Relaxed structures from a DFT study of these cases:
- Zn in place of one Ta atom in the top plane of the Ta(110) surface
- Zn in place of one Ta atom 2.2 Å below the Ta(110) surface
- Zn in place of one Ta atom 4.6 Å below the Ta(110) surface

They can include metastable forms, forms that only their symmetry keeps from distorting, and reference structures, such as a clean host or a free molecule. Many lattices were held, and may come from another functional. Learned potentials proposed many of the starting structures, and made any amorphous part.

A slab (47 Ta and 1 Zn atoms), relaxed in rev-vdW-DF2 with the first 16 atoms held:
48
Lattice="8.0841 0 0 -2.6947 7.6218 0 0 0 25.2" pbc="T T F"
Ta 4.042 0 5.5
Ta 6.737 0.953 5.5
Ta 1.347 1.906 5.5
Ta 4.042 2.858 5.5
Ta -1.347 3.811 5.5
Ta 1.347 4.764 5.5
Ta 4.042 5.716 5.5
Ta -1.347 6.669 5.5
Ta 0 0 7.834
Ta 2.695 0.953 7.834
Ta 5.389 1.906 7.834
Ta 0 2.858 7.834
Ta 2.695 3.811 7.834
Ta 5.389 4.764 7.834
Ta 0 5.716 7.834
Ta 2.695 6.669 7.834
Ta 4.04 0.003 10.149
Ta 4.045 5.715 10.149
Ta 6.734 0.949 10.151
Ta 1.344 1.909 10.154
Ta 4.042 2.859 10.158
Ta -1.343 3.809 10.154
Ta 1.351 4.768 10.151
Ta -1.347 6.67 10.158
Ta 0.001 0.012 12.502
Ta 2.697 0.953 12.487
Ta 5.401 1.911 12.502
Ta 0.001 2.86 12.534
Ta 2.685 3.809 12.502
Ta 5.389 4.766 12.487
Ta 0.001 5.707 12.502
Ta 2.695 6.671 12.481
Ta 4.038 0.006 14.841
Ta 1.369 1.893 14.833
Ta 4.043 2.86 14.805
Ta 6.717 3.828 14.833
Ta 4.048 5.715 14.841
Ta -1.346 6.671 14.805
Ta 6.728 0.942 14.852
Ta 1.358 4.779 14.852
Ta 5.323 1.889 17.041
Ta 2.763 3.833 17.041
Ta -0.003 5.788 17.041
Ta 5.395 7.554 17.041
Ta 2.685 0.963 17.071
Zn 0.001 2.86 17.081
Ta 5.401 4.758 17.072
Ta 2.696 6.672 17.121

A slab (47 Ta and 1 Zn atoms), relaxed in rev-vdW-DF2 with the first 16 atoms held:
48
Lattice="8.0841 0 0 -2.6947 7.6218 0 0 0 25.2" pbc="T T F"
Ta 4.042 0 5.5
Ta 6.737 0.953 5.5
Ta 1.347 1.906 5.5
Ta 4.042 2.858 5.5
Ta -1.347 3.811 5.5
Ta 1.347 4.764 5.5
Ta 4.042 5.716 5.5
Ta -1.347 6.669 5.5
Ta 0 0 7.834
Ta 2.695 0.953 7.834
Ta 5.389 1.906 7.834
Ta 0 2.858 7.834
Ta 2.695 3.811 7.834
Ta 5.389 4.764 7.834
Ta 0 5.716 7.834
Ta 2.695 6.669 7.834
Ta 1.346 1.904 10.147
Ta 6.727 3.817 10.15
Ta 4.042 5.716 10.137
Ta 1.356 7.614 10.15
Ta 6.741 0.961 10.159
Ta 4.037 2.847 10.159
Ta 1.339 4.755 10.159
Ta -1.34 6.676 10.159
Ta 2.697 0.948 12.46
Ta 5.388 1.903 12.5
Ta -0.006 2.859 12.46
Ta 2.695 3.812 12.488
Ta 5.39 4.76 12.499
Ta -0.002 5.714 12.5
Ta 2.691 6.668 12.499
Ta 5.386 7.617 12.488
Zn 1.346 1.903 14.718
Ta 6.749 0.961 14.839
Ta 4.026 2.846 14.839
Ta 6.726 3.815 14.797
Ta 1.341 4.745 14.839
Ta 4.04 5.714 14.829
Ta -1.345 6.684 14.839
Ta 1.355 7.613 14.797
Ta 2.684 0.958 17.006
Ta 0.008 2.85 17.005
Ta 5.404 4.75 17.033
Ta 2.677 6.679 17.034
Ta 5.388 1.904 17.069
Ta 2.704 3.824 17.087
Ta -0.001 5.715 17.069
Ta 5.377 7.605 17.087

A slab (47 Ta and 1 Zn atoms), relaxed in rev-vdW-DF2 with the first 16 atoms held:
48
Lattice="8.0841 0 0 -2.6947 7.6218 0 0 0 25.2" pbc="T T F"
Ta 4.042 0 5.5
Ta 6.737 0.953 5.5
Ta 1.347 1.906 5.5
Ta 4.042 2.858 5.5
Ta -1.347 3.811 5.5
Ta 1.347 4.764 5.5
Ta 4.042 5.716 5.5
Ta -1.347 6.669 5.5
Ta 0 0 7.834
Ta 2.695 0.953 7.834
Ta 5.389 1.906 7.834
Ta 0 2.858 7.834
Ta 2.695 3.811 7.834
Ta 5.389 4.764 7.834
Ta 0 5.716 7.834
Ta 2.695 6.669 7.834
Ta 6.737 0.951 10.137
Ta 1.346 1.904 10.148
Ta 4.04 2.858 10.137
Ta -1.344 3.816 10.138
Ta 4.041 5.715 10.148
Ta 1.342 7.614 10.138
Ta 1.353 4.758 10.164
Ta -1.355 6.672 10.164
Ta 2.683 0.959 12.474
Zn 5.388 1.903 12.501
Ta 0.008 2.848 12.474
Ta 2.689 3.812 12.477
Ta 5.377 4.768 12.474
Ta -0.002 5.714 12.483
Ta 2.704 6.661 12.474
Ta -2.692 7.617 12.477
Ta 6.738 0.949 14.829
Ta 1.346 1.904 14.794
Ta 4.038 2.858 14.829
Ta 6.735 3.809 14.798
Ta 1.35 4.759 14.789
Ta 4.041 5.715 14.794
Ta -1.353 6.67 14.789
Ta 1.346 7.62 14.798
Ta 2.702 0.955 17.029
Ta 5.388 1.904 17.037
Ta -0.01 2.852 17.029
Ta 2.669 3.826 17.044
Ta 5.387 4.753 17.029
Ta 2.694 6.677 17.029
Ta -2.672 7.603 17.044
Ta -0.002 5.714 17.052
